Relaxed structures: P42/mmc PtS(101) on F-43m CdS(110)

3 cells of PtS(101) on 3 of CdS(110), with [10-1] along [1-1-2]; the film is strained by +2.0% and −2.6% in the plane and −0.4% along its normal. The learned potential PET-MAD placed the film on the substrate, for up to three pairs of terminations. DFT then relaxed up to 6 Å on each side of the interface, with the rest of the substrate held and the rest of the film rigid, and the same atoms of each slab alone.

The interface (33 Cd, 48 Pt and 81 S atoms), relaxed in r2SCAN+rVV10:
162
Lattice="4.1451 5.862 0 -8.2902 5.862 0 0 0 60.48" pbc="T T F"
S -2.065 1.59 7.796
S -6.21 7.452 7.796
S -2.065 7.452 7.796
Cd 0.007 0.443 8.445
Cd -4.138 6.305 8.445
Cd 0.007 6.305 8.445
Cd -2.067 2.965 9.893
Cd 2.078 2.965 9.893
Cd -2.067 8.827 9.893
S -4.14 4.418 10.062
S 0.005 4.418 10.062
S -4.14 10.28 10.062
S -2.069 1.511 12.034
S -6.214 7.373 12.034
S -2.069 7.373 12.034
Cd 0.003 0.048 12.128
Cd -4.142 5.91 12.128
Cd 0.003 5.91 12.128
Cd -2.072 2.931 14.138
Cd 2.072 2.931 14.138
S -4.145 4.396 14.138
S 0 4.397 14.138
Cd -2.072 8.793 14.138
S -4.145 10.258 14.138
Cd 0 0 16.211
S -2.073 1.466 16.211
Cd -4.145 5.862 16.211
Cd 0 5.862 16.211
S -6.218 7.327 16.211
S -2.073 7.328 16.211
Cd -2.072 2.931 18.283
Cd 2.072 2.931 18.283
S -4.145 4.396 18.283
S 0 4.397 18.283
Cd -2.072 8.793 18.283
S -4.145 10.258 18.283
Cd 0 0 20.356
S -2.073 1.466 20.356
Cd -4.145 5.862 20.356
Cd 0 5.862 20.356
S -6.218 7.327 20.356
S -2.073 7.328 20.356
Cd -2.072 2.931 22.428
Cd 2.072 2.931 22.428
S -4.145 4.396 22.428
S 0 4.397 22.428
Cd -2.072 8.793 22.428
S -4.145 10.258 22.428
Cd -0.108 5.944 24.429
Cd -8.198 5.976 24.4
Cd -4.18 5.842 24.503
S 2.036 7.277 24.474
S -6.135 7.445 24.55
S -2.157 7.371 24.563
S -0.065 4.153 26.216
Cd 2.334 3.338 26.421
Cd -2.294 2.987 26.472
S -3.844 10.524 26.542
S -4.364 4.34 26.552
Cd -2.168 8.579 26.87
S 1.961 6.919 28.186
Cd 0.367 0.71 28.304
Cd -0.266 4.991 28.511
S -2.288 6.668 28.545
Cd -4.649 5.817 28.606
S -5.867 8.073 28.695
S -0.898 8.934 30.128
S 1.733 6.905 30.337
S -3.788 10.723 30.302
Pt -2.124 7.143 30.84
Pt 0.509 5.133 30.95
Pt -5.177 8.948 30.898
Pt -2.927 3.172 31.025
Pt -0.243 1.121 31.144
Pt -5.705 5.062 31.072
S -0.721 3.33 31.708
S -3.459 5.33 31.655
S -6.337 7.177 31.766
S -1.929 7.502 33.134
S -4.728 9.422 33.136
S 0.818 5.531 33.293
Pt -3.212 5.725 33.923
Pt -2.516 9.612 33.874
Pt -0.458 3.718 33.967
Pt 3.002 5.673 33.962
Pt -5.984 7.633 33.967
Pt 0.231 7.648 33.968
S -1.732 1.919 34.709
S -4.488 3.915 34.669
S -7.249 5.836 34.69
S -0.188 4.108 36.224
S -2.951 6.062 36.224
S -5.714 8.016 36.224
Pt -1.462 2.31 36.963
Pt -4.225 4.264 36.963
Pt 1.996 4.263 36.961
Pt -6.989 6.218 36.963
Pt -0.767 6.217 36.961
Pt -3.531 8.171 36.961
S 1.413 6.37 37.703
S -1.35 8.324 37.703
S -4.114 10.278 37.703
S -1.198 2.678 39.235
S -3.962 4.632 39.235
S -6.725 6.586 39.235
Pt 0.985 2.833 39.973
Pt -1.778 4.787 39.973
Pt -4.542 6.741 39.973
Pt 1.672 6.742 39.975
Pt -1.091 8.696 39.975
Pt -3.854 10.65 39.975
S 0.402 4.941 40.715
S -2.361 6.894 40.715
S -5.125 8.848 40.715
S 1.936 7.11 42.247
S -0.828 9.064 42.247
S -3.591 11.018 42.247
Pt -0.026 1.403 42.984
Pt -2.789 3.357 42.984
Pt -5.552 5.311 42.984
Pt 0.661 5.312 42.987
Pt -2.102 7.266 42.987
Pt -4.865 9.22 42.987
S -0.609 3.511 43.727
S -3.372 5.465 43.727
S -6.135 7.419 43.727
S 0.925 5.681 45.259
S -1.839 7.635 45.259
S -4.602 9.589 45.259
Pt -0.349 3.883 45.998
Pt -3.113 5.837 45.998
Pt 3.109 5.836 45.996
Pt -5.876 7.791 45.998
Pt 0.345 7.79 45.996
Pt -2.418 9.744 45.996
S -1.619 2.081 46.739
S -4.383 4.035 46.739
S -7.146 5.989 46.739
S -0.08 4.261 48.263
S -2.843 6.215 48.263
S -5.607 8.169 48.263
Pt -1.348 2.47 49.005
Pt -4.111 4.424 49.005
Pt 2.104 4.417 49.007
Pt -6.875 6.378 49.005
Pt -0.659 6.371 49.007
Pt -3.423 8.325 49.007
S 1.527 6.534 49.705
S -1.236 8.488 49.705
S -3.999 10.442 49.705
S -1.062 2.87 51.279
S -3.826 4.824 51.279
S -6.589 6.778 51.279
Pt 1.152 3.071 51.925
Pt -1.611 5.025 51.925
Pt 1.776 6.88 51.916
Pt -4.374 6.979 51.925
Pt -0.987 8.834 51.916
Pt -3.751 10.788 51.916
S 0.553 5.154 52.709
S -2.211 7.108 52.709
S -4.974 9.062 52.709

The strained slab of P42/mmc PtS(101) alone (48 Pt and 48 S atoms), relaxed in r2SCAN+rVV10:
96
Lattice="4.1451 5.862 0 -8.2902 5.862 0 0 0 35.84" pbc="T T F"
S 1.789 6.939 6.723
S -0.972 8.892 6.725
S -3.737 10.847 6.727
Pt -0.202 1.193 7.527
Pt -2.964 3.147 7.525
Pt -5.728 5.099 7.529
Pt 0.564 5.226 7.477
Pt -2.175 7.163 7.478
Pt -4.957 9.131 7.48
S -0.739 3.365 8.119
S -3.499 5.317 8.119
S -6.266 7.272 8.119
S 0.826 5.571 9.663
S -1.938 7.526 9.664
S -4.701 9.479 9.664
Pt 3.028 5.754 10.306
Pt 0.264 7.707 10.307
Pt -2.499 9.662 10.305
Pt -0.438 3.782 10.38
Pt -3.202 5.736 10.38
Pt -5.965 7.69 10.38
S -1.706 1.989 11.111
S -4.47 3.943 11.111
S -7.233 5.897 11.111
S -0.178 4.141 12.659
S -2.942 6.095 12.659
S -5.705 8.049 12.659
Pt -1.453 2.343 13.398
Pt -4.216 4.297 13.398
Pt 2.005 4.296 13.396
Pt -6.979 6.251 13.398
Pt -0.758 6.25 13.396
Pt -3.521 8.204 13.396
S 1.422 6.404 14.138
S -1.341 8.358 14.138
S -4.104 10.312 14.138
S -1.189 2.712 15.671
S -3.953 4.666 15.671
S -6.716 6.62 15.671
Pt 0.994 2.867 16.408
Pt -1.769 4.821 16.408
Pt -4.532 6.774 16.408
Pt 1.681 6.776 16.41
Pt -1.082 8.73 16.41
Pt -3.845 10.684 16.41
S 0.411 4.974 17.15
S -2.352 6.928 17.15
S -5.115 8.882 17.15
S 1.945 7.144 18.682
S -0.819 9.098 18.682
S -3.582 11.052 18.682
Pt -0.016 1.437 19.419
Pt -2.78 3.391 19.419
Pt -5.543 5.345 19.419
Pt 0.671 5.346 19.422
Pt -2.093 7.3 19.422
Pt -4.856 9.254 19.422
S -0.599 3.545 20.162
S -3.363 5.498 20.162
S -6.126 7.452 20.162
S 0.934 5.714 21.694
S -1.83 7.668 21.694
S -4.593 9.622 21.694
Pt -0.34 3.916 22.433
Pt -3.104 5.87 22.433
Pt 3.118 5.869 22.431
Pt -5.867 7.824 22.433
Pt 0.354 7.823 22.431
Pt -2.409 9.777 22.431
S -1.61 2.115 23.174
S -4.374 4.069 23.174
S -7.137 6.023 23.174
S -0.071 4.295 24.698
S -2.834 6.248 24.698
S -5.598 8.203 24.698
Pt -1.339 2.504 25.44
Pt -4.102 4.458 25.44
Pt 2.113 4.451 25.442
Pt -6.865 6.412 25.44
Pt -0.65 6.405 25.442
Pt -3.414 8.359 25.442
S 1.536 6.568 26.14
S -1.227 8.522 26.14
S -3.99 10.476 26.14
S -1.053 2.903 27.715
S -3.817 4.857 27.715
S -6.58 6.811 27.715
Pt 1.161 3.105 28.36
Pt -1.602 5.059 28.36
Pt 1.785 6.913 28.351
Pt -4.365 7.013 28.36
Pt -0.978 8.867 28.351
Pt -3.741 10.821 28.351
S 0.562 5.187 29.144
S -2.201 7.141 29.144
S -4.965 9.095 29.144
